Relaxed structures from a DFT study of SiH adsorbed on Rh(211) precovered with 20.6 Si per nm²

They can include metastable forms and reference structures, such as a clean host or a free molecule. Learned potentials proposed many of the starting structures, and made any amorphous part.

A slab (HRh72Si23), relaxed in rev-vdW-DF2 with the first 36 atoms held:
96
Lattice="10.4379 0 0 -2.0876 10.227 0 0 0 27.5" pbc="T T F"
Rh 9.394 0.852 6
Rh 7.307 2.557 6
Rh 5.219 4.261 6
Rh 3.131 5.966 6
Rh 1.044 7.67 6
Rh -1.044 9.375 6
Rh 3.479 0 6.778
Rh 1.392 1.704 6.778
Rh -0.696 3.409 6.778
Rh 7.654 5.114 6.778
Rh 5.567 6.818 6.778
Rh 3.479 8.523 6.778
Rh 5.915 0.852 7.556
Rh 3.827 2.557 7.556
Rh 1.74 4.261 7.556
Rh -0.348 5.966 7.556
Rh 8.002 7.67 7.556
Rh 5.915 9.375 7.556
Rh 0 0 8.334
Rh 8.35 1.704 8.334
Rh 6.263 3.409 8.334
Rh 4.175 5.114 8.334
Rh 2.088 6.818 8.334
Rh 0 8.523 8.334
Rh 2.436 0.852 9.112
Rh 0.348 2.557 9.112
Rh 8.698 4.261 9.112
Rh 6.611 5.966 9.112
Rh 4.523 7.67 9.112
Rh 2.436 9.375 9.112
Rh 6.959 0 9.89
Rh 4.871 1.704 9.89
Rh 2.783 3.409 9.89
Rh 0.696 5.114 9.89
Rh -1.392 6.818 9.89
Rh 6.959 8.523 9.89
Rh 9.409 0.83 10.604
Rh 7.315 2.532 10.597
Rh 5.205 4.249 10.584
Rh 3.107 5.967 10.592
Rh 1.016 7.689 10.587
Rh -1.06 9.367 10.588
Rh 3.504 0.013 11.44
Rh 7.66 5.089 11.436
Rh 5.538 6.814 11.438
Rh 1.409 1.725 11.451
Rh -0.685 3.406 11.467
Rh 3.484 8.537 11.454
Rh 3.836 2.561 12.214
Rh -0.37 5.959 12.205
Rh 7.922 7.576 12.176
Rh 5.908 9.357 12.221
Rh 5.905 0.82 12.289
Rh 1.701 4.241 12.29
Rh 8.42 1.677 12.919
Rh 6.288 3.438 12.886
Rh 4.177 5.126 12.893
Rh 2.046 6.888 12.878
Rh -0.024 8.585 12.921
Rh 0.059 0.006 12.957
Rh 2.523 0.944 13.789
Rh 8.696 4.164 13.987
Rh 4.486 7.619 13.953
Rh 2.305 9.335 14.22
Rh 0.318 2.405 14.275
Si 8.414 8.207 14.288
Rh 6.617 5.932 14.379
Rh 0.659 5.303 14.652
Rh 7.095 0.055 14.784
Si 7.234 2.415 14.765
Si 5.122 4.117 14.77
Si 2.95 5.947 14.762
Si 9.397 0.423 14.902
Si 0.639 7.646 14.869
Rh 2.865 3.589 15.007
Rh 4.974 1.79 15.142
Si 2.132 1.568 16.048
Rh 8.998 6.687 15.962
Rh 6.802 8.471 15.988
Si 3.849 8.657 15.97
Si 7.595 4.645 16.165
Si 5.189 6.605 16.184
Si -0.507 4.112 16.252
Si 1.365 9.866 16.322
Si -0.036 1.887 16.733
Si 3.419 5.126 17.042
Si 6.951 0.699 17.148
Si 6.208 2.903 17.12
Si 1.093 5.752 17.119
Si 3.839 2.801 17.305
Si 0.208 7.965 17.333
Si 9.197 0.06 17.571
Si 7.067 6.488 17.745
Si 3.065 9.639 17.943
Si 8.407 8.328 17.983
H 2.995 8.901 19.249

A slab (HRh72Si23), relaxed in rev-vdW-DF2 with the first 36 atoms held:
96
Lattice="10.4379 0 0 -2.0876 10.227 0 0 0 27.5" pbc="T T F"
Rh 9.394 0.852 6
Rh 7.307 2.557 6
Rh 5.219 4.261 6
Rh 3.131 5.966 6
Rh 1.044 7.67 6
Rh -1.044 9.375 6
Rh 3.479 0 6.778
Rh 1.392 1.704 6.778
Rh -0.696 3.409 6.778
Rh 7.654 5.114 6.778
Rh 5.567 6.818 6.778
Rh 3.479 8.523 6.778
Rh 5.915 0.852 7.556
Rh 3.827 2.557 7.556
Rh 1.74 4.261 7.556
Rh -0.348 5.966 7.556
Rh 8.002 7.67 7.556
Rh 5.915 9.375 7.556
Rh 0 0 8.334
Rh 8.35 1.704 8.334
Rh 6.263 3.409 8.334
Rh 4.175 5.114 8.334
Rh 2.088 6.818 8.334
Rh 0 8.523 8.334
Rh 2.436 0.852 9.112
Rh 0.348 2.557 9.112
Rh 8.698 4.261 9.112
Rh 6.611 5.966 9.112
Rh 4.523 7.67 9.112
Rh 2.436 9.375 9.112
Rh 6.959 0 9.89
Rh 4.871 1.704 9.89
Rh 2.783 3.409 9.89
Rh 0.696 5.114 9.89
Rh -1.392 6.818 9.89
Rh 6.959 8.523 9.89
Rh 9.419 0.829 10.588
Rh 7.312 2.533 10.592
Rh 5.21 4.245 10.584
Rh 3.105 5.969 10.597
Rh 1.019 7.681 10.604
Rh -1.048 9.358 10.589
Rh 1.4 1.732 11.441
Rh 7.656 5.085 11.437
Rh 5.542 6.819 11.436
Rh 3.496 0.021 11.451
Rh -0.682 3.416 11.454
Rh 3.474 8.532 11.467
Rh 3.829 2.566 12.213
Rh -0.364 5.955 12.22
Rh 7.926 7.572 12.176
Rh 5.913 9.352 12.204
Rh 5.903 0.81 12.29
Rh 1.711 4.245 12.289
Rh 8.427 1.678 12.878
Rh 6.274 3.414 12.893
Rh 4.198 5.143 12.887
Rh 2.047 6.882 12.918
Rh -2.022 10.216 12.921
Rh -0.006 8.581 12.957
Rh 2.507 0.955 13.788
Rh 8.656 4.215 13.951
Rh 4.429 7.65 13.986
Rh 0.334 2.422 14.221
Si 8.446 8.182 14.289
Rh 2.292 9.315 14.277
Rh 6.579 5.968 14.376
Rh 7.153 0.002 14.651
Si 7.325 2.376 14.762
Si 5.099 4.139 14.773
Rh 0.723 5.259 14.782
Si 3.006 5.867 14.764
Si 9.452 0.451 14.871
Si 0.624 7.588 14.904
Rh 5.03 1.821 15.004
Rh 2.846 3.527 15.138
Si 3.199 0.696 16.046
Si -0.639 3.803 15.97
Rh 9.03 6.656 15.99
Rh 6.839 8.448 15.962
Si 7.521 4.703 16.182
Si 5.119 6.667 16.163
Si 4.129 8.849 16.25
Si 1.046 1.606 16.32
Si 1.857 8.864 16.738
Si 6.425 2.676 17.041
Si 7.502 0.519 17.118
Si 3.687 4.962 17.117
Si 1.377 5.246 17.147
Si 9.849 0.096 17.332
Si 4.061 2.621 17.297
Si 0.307 7.32 17.576
Si 7.031 6.519 17.745
Si 0.482 3.222 17.94
Si 8.565 8.201 17.983
H -0.218 3.001 19.25

A slab (HRh72Si23), relaxed in rev-vdW-DF2 with the first 36 atoms held:
96
Lattice="10.4379 0 0 -2.0876 10.227 0 0 0 27.5" pbc="T T F"
Rh 9.394 0.852 6
Rh 7.307 2.557 6
Rh 5.219 4.261 6
Rh 3.131 5.966 6
Rh 1.044 7.67 6
Rh -1.044 9.375 6
Rh 3.479 0 6.778
Rh 1.392 1.704 6.778
Rh -0.696 3.409 6.778
Rh 7.654 5.114 6.778
Rh 5.567 6.818 6.778
Rh 3.479 8.523 6.778
Rh 5.915 0.852 7.556
Rh 3.827 2.557 7.556
Rh 1.74 4.261 7.556
Rh -0.348 5.966 7.556
Rh 8.002 7.67 7.556
Rh 5.915 9.375 7.556
Rh 0 0 8.334
Rh 8.35 1.704 8.334
Rh 6.263 3.409 8.334
Rh 4.175 5.114 8.334
Rh 2.088 6.818 8.334
Rh 0 8.523 8.334
Rh 2.436 0.852 9.112
Rh 0.348 2.557 9.112
Rh 8.698 4.261 9.112
Rh 6.611 5.966 9.112
Rh 4.523 7.67 9.112
Rh 2.436 9.375 9.112
Rh 6.959 0 9.89
Rh 4.871 1.704 9.89
Rh 2.783 3.409 9.89
Rh 0.696 5.114 9.89
Rh -1.392 6.818 9.89
Rh 6.959 8.523 9.89
Rh 9.412 0.823 10.611
Rh 7.311 2.54 10.604
Rh 5.201 4.258 10.604
Rh 3.107 5.976 10.608
Rh 1.01 7.682 10.624
Rh -1.037 9.341 10.63
Rh 3.481 0.014 11.406
Rh 1.398 1.702 11.443
Rh 7.638 5.084 11.404
Rh 5.53 6.826 11.431
Rh 3.485 8.538 11.433
Rh -0.677 3.377 11.467
Rh -0.422 5.873 12.143
Rh 5.933 0.876 12.228
Rh 3.857 2.571 12.227
Rh 1.725 4.242 12.248
Rh 7.906 7.563 12.18
Rh 5.887 9.331 12.268
Rh 8.407 1.694 12.93
Rh 6.343 3.512 12.947
Rh 4.213 5.204 12.938
Rh 2.057 6.862 12.923
Rh -2.06 10.167 12.962
Rh -0.06 8.443 13.215
Rh 2.435 9.441 13.723
Rh 2.463 0.889 13.782
Rh 0.315 2.434 14.073
Rh 8.762 4.252 14.241
Si 0.102 6.264 14.307
Si 8.313 8.051 14.348
Rh 4.344 7.595 14.363
Rh 6.51 5.937 14.625
Rh 2.851 3.455 14.671
Rh 7.092 0.076 14.824
Si 7.276 2.435 14.799
Si 5.083 4.132 14.821
Si 2.76 5.835 14.806
Si 9.419 0.517 14.891
Rh 4.992 1.785 15.058
Si 0.656 9.319 15.325
Si 3.203 9.159 15.836
Rh 0.845 4.765 15.931
Si 2.2 1.535 16.042
Rh 6.819 8.561 15.984
Rh 8.936 6.445 16.09
Si 0.036 2.368 16.435
Si 7.508 4.474 16.371
Si 4.754 6.919 16.592
Si 3.796 2.909 17.094
Si 6.125 2.564 17.153
Si 2.987 5.164 17.235
Si 0.002 7.931 17.227
Si 7.192 0.416 17.265
Si 9.524 0.351 17.457
Si 6.869 6.554 17.625
Si -0.841 4.329 17.672
Si 8.293 8.422 18.032
Si 3.88 8.742 17.987
Si 0.892 5.928 18.152
H 2.977 8.658 19.186

A slab (HRh72Si23), relaxed in rev-vdW-DF2 with the first 36 atoms held:
96
Lattice="10.4379 0 0 -2.0876 10.227 0 0 0 27.5" pbc="T T F"
Rh 9.394 0.852 6
Rh 7.307 2.557 6
Rh 5.219 4.261 6
Rh 3.131 5.966 6
Rh 1.044 7.67 6
Rh -1.044 9.375 6
Rh 3.479 0 6.778
Rh 1.392 1.704 6.778
Rh -0.696 3.409 6.778
Rh 7.654 5.114 6.778
Rh 5.567 6.818 6.778
Rh 3.479 8.523 6.778
Rh 5.915 0.852 7.556
Rh 3.827 2.557 7.556
Rh 1.74 4.261 7.556
Rh -0.348 5.966 7.556
Rh 8.002 7.67 7.556
Rh 5.915 9.375 7.556
Rh 0 0 8.334
Rh 8.35 1.704 8.334
Rh 6.263 3.409 8.334
Rh 4.175 5.114 8.334
Rh 2.088 6.818 8.334
Rh 0 8.523 8.334
Rh 2.436 0.852 9.112
Rh 0.348 2.557 9.112
Rh 8.698 4.261 9.112
Rh 6.611 5.966 9.112
Rh 4.523 7.67 9.112
Rh 2.436 9.375 9.112
Rh 6.959 0 9.89
Rh 4.871 1.704 9.89
Rh 2.783 3.409 9.89
Rh 0.696 5.114 9.89
Rh -1.392 6.818 9.89
Rh 6.959 8.523 9.89
Rh 9.417 0.826 10.606
Rh 7.313 2.536 10.602
Rh 5.204 4.257 10.602
Rh 3.104 5.971 10.62
Rh 1.023 7.686 10.613
Rh -1.035 9.339 10.627
Rh 3.477 0.007 11.441
Rh 1.399 1.712 11.439
Rh 7.637 5.085 11.406
Rh 5.529 6.826 11.438
Rh -0.679 3.385 11.454
Rh 3.47 8.543 11.463
Rh -0.383 5.922 12.097
Rh 5.922 0.855 12.246
Rh 3.861 2.57 12.229
Rh 7.896 7.563 12.201
Rh 5.893 9.341 12.244
Rh 1.715 4.224 12.278
Rh 8.399 1.676 12.934
Rh 6.328 3.453 12.946
Rh 4.21 5.171 12.943
Rh 2.04 6.865 12.942
Rh -2.044 10.186 12.926
Rh -0.073 8.45 13.183
Rh 2.431 0.937 13.79
Rh 8.802 4.368 13.825
Rh 2.433 9.462 13.877
Rh 4.379 7.642 14.153
Rh 0.229 2.414 14.314
Si 0.062 6.309 14.319
Si 8.343 8.023 14.377
Rh 6.554 5.923 14.587
Rh 2.876 3.447 14.729
Rh 7.114 0.011 14.818
Si 7.338 2.439 14.829
Si 5.113 4.085 14.834
Si 2.795 5.823 14.787
Si 9.398 0.361 14.852
Rh 5.068 1.775 15.131
Si 0.547 9.411 15.266
Rh 0.844 4.819 15.91
Si 1.972 1.654 16.039
Si 3.246 8.907 15.985
Si 9.031 3.809 16.078
Rh 6.854 8.403 16.097
Rh 8.9 6.329 16.241
Si 5.001 6.821 16.253
Si 6.913 4.816 16.736
Si -0.254 1.927 16.768
Si 6.24 0.605 17.126
Si -0.393 8.268 17.135
Si 3.271 3.306 17.203
Si 2.859 5.684 17.22
Si 8.598 0.221 17.286
Si 5.575 2.873 17.296
Si 1.973 7.818 17.811
Si 0.188 5.895 17.959
Si 6.93 6.825 17.965
Si 8.044 8.891 18.354
H 2.36 8.426 19.126

A slab (Rh72Si22), relaxed in rev-vdW-DF2 with the first 36 atoms held:
94
Lattice="10.4379 0 0 -2.0876 10.227 0 0 0 27.5" pbc="T T F"
Rh 9.394 0.852 6
Rh 7.307 2.557 6
Rh 5.219 4.261 6
Rh 3.131 5.966 6
Rh 1.044 7.67 6
Rh -1.044 9.375 6
Rh 3.479 0 6.778
Rh 1.392 1.704 6.778
Rh -0.696 3.409 6.778
Rh 7.654 5.114 6.778
Rh 5.567 6.818 6.778
Rh 3.479 8.523 6.778
Rh 5.915 0.852 7.556
Rh 3.827 2.557 7.556
Rh 1.74 4.261 7.556
Rh -0.348 5.966 7.556
Rh 8.002 7.67 7.556
Rh 5.915 9.375 7.556
Rh 0 0 8.334
Rh 8.35 1.704 8.334
Rh 6.263 3.409 8.334
Rh 4.175 5.114 8.334
Rh 2.088 6.818 8.334
Rh 0 8.523 8.334
Rh 2.436 0.852 9.112
Rh 0.348 2.557 9.112
Rh 8.698 4.261 9.112
Rh 6.611 5.966 9.112
Rh 4.523 7.67 9.112
Rh 2.436 9.375 9.112
Rh 6.959 0 9.89
Rh 4.871 1.704 9.89
Rh 2.783 3.409 9.89
Rh 0.696 5.114 9.89
Rh -1.392 6.818 9.89
Rh 6.959 8.523 9.89
Rh 9.421 0.827 10.606
Rh 7.308 2.534 10.604
Rh 5.205 4.254 10.598
Rh 3.104 5.972 10.614
Rh 1.018 7.684 10.614
Rh -1.037 9.339 10.637
Rh 3.474 -0.001 11.439
Rh 7.636 5.085 11.412
Rh 5.535 6.824 11.439
Rh 3.475 8.541 11.448
Rh 1.401 1.702 11.458
Rh -0.675 3.394 11.451
Rh -0.383 5.927 12.104
Rh 5.918 0.867 12.245
Rh 3.854 2.562 12.232
Rh 7.908 7.571 12.208
Rh 5.907 9.354 12.222
Rh 1.711 4.226 12.255
Rh 8.409 1.707 12.915
Rh 4.187 5.15 12.928
Rh 2.039 6.862 12.947
Rh 6.325 3.47 12.952
Rh -2.047 10.184 12.959
Rh -0.07 8.46 13.24
Rh 2.454 0.891 13.825
Rh 8.806 4.367 13.891
Rh 4.461 7.639 13.92
Rh 2.458 9.418 13.86
Rh 0.249 2.398 14.25
Si 0.015 6.341 14.334
Si 8.303 8.043 14.398
Rh 6.483 5.894 14.576
Rh 7.055 0.059 14.673
Rh 2.827 3.44 14.683
Si 7.351 2.472 14.833
Si 5.071 4.089 14.844
Si 2.768 5.805 14.78
Si 9.347 0.377 14.865
Rh 5.029 1.784 15.022
Si 0.652 9.36 15.351
Rh 0.804 4.857 15.886
Rh 6.63 8.437 15.946
Si 3.402 8.961 15.963
Si 2.03 1.634 16.061
Si 9.029 3.886 16.177
Rh 8.801 6.416 16.158
Si 4.661 6.92 16.21
Si -0.218 1.943 16.666
Si 6.903 4.824 16.726
Si 6.484 0.6 17.041
Si 3.371 3.29 17.12
Si 5.656 2.805 17.211
Si -0.13 8.08 17.229
Si 2.771 5.624 17.316
Si 8.844 0.154 17.427
Si 6.524 6.813 17.926
Si 8.122 8.509 17.958
Si 0.481 5.988 18.076
